Relaxed surfaces of Cs2Ta2Hf2Ge3O16 (Cmm2)

Miller indices refer to the conventional cell with roughly a = 11.5 Å, b = 11.5 Å, c = 8.2 Å. A slab's termination, or an adsorbate's site, needn't be the most stable one. Unless it was free, the lattice is the bulk crystal's, which may come from another functional.

A (110) slab (4 Cs, 6 Ge, 4 Hf, 32 O and 4 Ta atoms), relaxed in r2SCAN with the first 18 atoms held:
50
Lattice="8.1133 0 0 0 8.2748 0 0 0 32.7561" pbc="T T F"
Ge 4.072 0.296 13.25
Ge 0.032 4.434 13.25
Cs 4.028 4.434 13.25
O 7.13 1.191 14.177
O 7.063 5.49 14.158
O 0.867 7.61 14.178
O 3.134 1.311 14.302
O 1.031 3.47 14.286
O 5.063 7.527 14.258
Ta 7.014 7.402 14.378
Hf 1.135 1.48 14.477
O 7.063 7.554 16.297
O 1.031 1.218 16.46
Ge 0.032 0.148 17.385
Cs 4.028 0.148 17.385
O 1.031 7.353 18.311
O 7.063 1.017 18.474
Hf 1.135 7.091 20.293
Cs 4.254 0.4 9.272
O 2.132 2.345 9.546
O 1.216 7.902 10.148
Ge 0.996 1.378 10.27
O 7.314 1.561 10.294
O 4.989 1.333 12.146
O 0.995 5.335 12.127
Hf 1.148 7.3 12.056
O 0.924 1.314 12.202
Ta 6.889 1.476 12.174
O 3.142 7.505 12.245
O 7.146 7.727 12.286
O 7.005 3.369 12.427
Ta 6.94 1.146 20.435
O 3.145 7.329 20.417
O 0.968 1.057 20.533
O 5.03 1.08 20.484
O 1.043 5.116 20.492
O 7.212 7.481 20.472
O 7.121 3.073 20.632
Ge 4.103 8.258 21.539
Ge 0.039 4.172 21.558
Cs 4.123 4.228 22.274
O 7.184 0.937 22.416
O 0.93 7.388 22.413
Hf 1.195 1.205 22.461
O 7.115 5.211 22.494
O 5.121 7.232 22.483
O 3.17 1.05 22.551
O 1.052 3.191 22.593
Ta 7.063 7.139 22.872
O 7.152 7.269 24.594

A (110) slab (8 Cs, 12 Ge, 8 Hf, 64 O and 8 Ta atoms), relaxed in r2SCAN:
100
Lattice="8.1133 0 0 0 16.5496 0 0 0 32.919" pbc="T T F"
Ge 8.021 8.285 8.096
Cs 4.15 0.006 8.554
O 0.926 7.301 9.091
O 1.414 15.637 9.116
O 6.867 1.039 9.267
O 7.11 9.268 9.254
Ta 6.973 1.152 11.041
Hf 1.14 15.39 11.022
Hf 1.145 7.073 11.096
Ta 6.994 9.435 11.179
O 1.01 13.382 11.217
O 0.995 5.092 11.277
O 3.12 7.205 11.321
O 5.074 9.31 11.336
O 0.841 0.951 11.394
O 5.03 1.018 11.377
O 7.03 3.075 11.387
O 7.124 7.372 11.4
O 0.866 9.207 11.381
O 7.078 11.341 11.371
O 3.132 15.503 11.391
O 7.139 15.657 11.399
Ge 0 4.102 12.298
Cs 4.022 4.114 12.267
Ge 4.068 8.258 12.311
Ge 0.036 12.419 12.274
Cs 4.022 12.408 12.273
Ge 4.078 16.537 12.426
O 7.057 5.179 13.23
O 0.865 7.306 13.229
O 7.14 9.17 13.223
O 7.069 13.455 13.196
O 7.146 0.843 13.308
O 1.015 3.163 13.343
O 5.067 7.233 13.338
O 1.045 11.452 13.302
O 0.879 15.578 13.278
Ta 7.003 7.078 13.44
O 3.138 9.286 13.36
O 5.08 15.485 13.405
O 3.124 1.008 13.45
Hf 1.146 9.467 13.518
Ta 7.042 15.37 13.483
Hf 1.111 1.176 13.565
O 7.072 7.274 15.351
O 7.088 15.476 15.408
O 1.046 9.198 15.5
O 1.021 0.918 15.554
Ge 0.04 8.146 16.439
Cs 4.028 8.136 16.445
Ge 0.04 16.382 16.48
Cs 4.028 16.392 16.474
O 1.021 7.061 17.365
O 1.046 15.331 17.419
O 7.088 9.053 17.511
O 7.072 0.705 17.568
Hf 1.111 6.803 19.354
Ta 7.042 9.158 19.436
Hf 1.146 15.061 19.401
Ta 7.003 0.9 19.479
O 3.124 6.97 19.469
O 5.08 9.043 19.514
O 5.067 0.745 19.581
O 1.015 4.816 19.576
O 7.146 7.136 19.611
O 0.879 8.951 19.641
O 1.045 13.076 19.617
O 3.138 15.243 19.559
O 0.865 0.673 19.69
O 7.057 2.799 19.689
O 7.069 11.073 19.723
O 7.14 15.358 19.696
Ge 4.078 7.991 20.493
Ge 0 3.877 20.621
Ge 0.036 12.109 20.645
Cs 4.022 12.121 20.646
Ge 4.068 16.27 20.608
Cs 4.022 3.865 20.652
O 7.124 0.607 21.519
O 7.03 4.904 21.532
O 0.841 7.028 21.525
O 5.03 6.961 21.542
O 7.139 8.872 21.52
O 3.132 9.025 21.528
O 7.078 13.188 21.548
O 0.866 15.321 21.538
O 3.12 0.774 21.598
O 0.995 2.887 21.642
O 5.074 15.219 21.583
O 1.01 11.146 21.702
Ta 6.994 15.093 21.74
Hf 1.145 0.906 21.823
Ta 6.973 6.827 21.878
Hf 1.14 9.138 21.897
O 6.867 6.939 23.652
O 7.11 15.26 23.665
O 0.926 0.677 23.828
O 1.414 8.891 23.803
Cs 4.15 7.972 24.365
Ge 8.021 16.244 24.823

A (100) slab (4 Cs, 6 Ge, 4 Hf, 32 O and 4 Ta atoms), relaxed in r2SCAN with the first 20 atoms held:
50
Lattice="8.1133 0 0 0 11.491 0 0 0 28.1744" pbc="T T F"
Hf 1.135 4.041 12.694
O 3.134 4.284 12.694
O 7.13 4.457 12.694
Ge 4.072 5.746 12.694
O 7.13 7.034 12.694
O 3.134 7.207 12.694
Hf 1.135 7.45 12.694
O 0.867 5.746 14.029
O 5.063 5.746 14.145
O 1.031 2.796 14.259
Ta 7.014 5.746 14.318
O 1.031 8.695 14.259
O 7.063 4.26 15.541
O 7.063 7.231 15.541
Ge 0.032 2.873 15.671
Cs 4.028 2.873 15.671
Ge 0.032 8.618 15.671
Cs 4.028 8.618 15.671
O 7.063 1.486 15.802
O 7.063 10.005 15.802
O 5.112 0 8.745
O 7.869 1.467 8.837
O 7.869 10.024 8.837
Ta 6.683 0 9.545
Cs 3.847 2.708 9.9
O 7.016 4.168 9.916
O 7.016 7.323 9.916
Cs 3.847 8.783 9.9
Ge 7.659 2.541 10.22
Ge 7.659 8.95 10.22
O 6.457 1.441 10.934
O 6.457 10.05 10.934
O 1 2.77 11.143
Ta 7.014 5.746 11.056
O 1 8.721 11.143
O 0.859 5.746 11.348
O 5.067 5.746 11.253
O 4.876 0 16.991
Ta 6.838 0 17.056
O 1.026 2.927 17.107
O 1.026 8.564 17.107
O 0.895 0 17.265
Ge 3.696 0 18.245
O 7.079 1.345 18.461
O 7.079 10.146 18.461
Hf 0.914 1.525 18.605
O 3.106 1.546 18.551
O 3.106 9.945 18.551
Hf 0.914 9.966 18.605
O 1.136 0 19.864

A (221) slab (6 Cs, 9 Ge, 6 Hf, 48 O and 6 Ta atoms), relaxed in r2SCAN with the first 25 atoms held:
75
Lattice="8.2748 0 0 -0.2961 18.2122 0 0 0 26.7372" pbc="T T F"
Hf 1.184 1.568 11.874
O 7.314 1.193 12.019
O 3.174 1.389 11.997
O 0.748 15.037 11.965
O 7.057 10.445 12.095
Ge 4.137 0.029 12.466
Ge -0.148 9.135 12.466
O 2.785 16.864 12.784
O 7.084 16.915 12.831
O 1.015 3.27 12.938
O 7.258 7.676 12.945
Ta 0.873 16.721 12.958
O 0.961 0.351 13.672
O 0.921 9.604 13.745
O 5.101 0.448 13.843
O 7.231 4.969 13.853
Hf 7.091 0.454 14.06
Ge 0 3.628 14.301
Cs 4.137 3.589 14.281
Cs -0.148 12.695 14.281
Ta 7.106 6.762 14.632
O 0.721 15.893 14.689
O 7.26 2.315 14.812
O 5.194 6.705 14.85
O 0.894 6.773 14.863
O 2.837 12.051 7.647
O 7.611 12.049 8.478
Hf 1.111 12.721 8.501
O 0.77 7.13 8.736
O 6.624 3.403 8.782
O 2.726 9.408 8.831
Ge 3.253 11.057 9.05
O 7.17 0.46 9.286
Ge 7.554 2.153 9.28
O 0.911 14.494 9.283
Ta 1.004 8.71 9.432
O 7.66 9.633 9.388
O 4.814 11.283 9.765
O 1.877 11.739 10.04
O 0.802 2.378 10.06
Hf 6.759 11.284 10.157
O 6.871 15.873 10.244
Ge 8.017 14.606 10.604
Cs 7.845 5.373 10.708
Cs 3.872 14.805 10.706
O 7.166 13.121 10.962
Ta 6.821 17.688 10.966
O 0.585 17.749 11.164
O 4.901 17.667 11.181
O 0.996 8.444 11.295
Hf 1.274 8.706 15.505
O 1.023 4.048 15.656
O 7.282 8.515 15.712
O 3.236 8.588 15.742
O 7.025 17.587 15.698
Ge 4.148 7.175 16.211
Ge 0.023 16.5 16.25
O 7.349 6.003 16.541
O 3.096 5.839 16.577
O 1.055 10.472 16.628
Ta 1.152 5.624 16.827
O 6.78 11.952 16.845
O 7.512 14.929 16.813
O 0.934 7.597 17.393
O 1.007 17.14 17.431
Hf 7.156 7.829 17.546
O 5.161 7.634 17.561
Ge 8.075 10.945 17.705
Cs 0.526 1.675 17.759
Ta 7.117 13.499 17.949
Cs 4.048 10.765 18.008
O 0.982 4.813 18.374
O 7.258 9.636 18.478
O 0.221 12.35 18.74
O 5.678 13.676 18.918
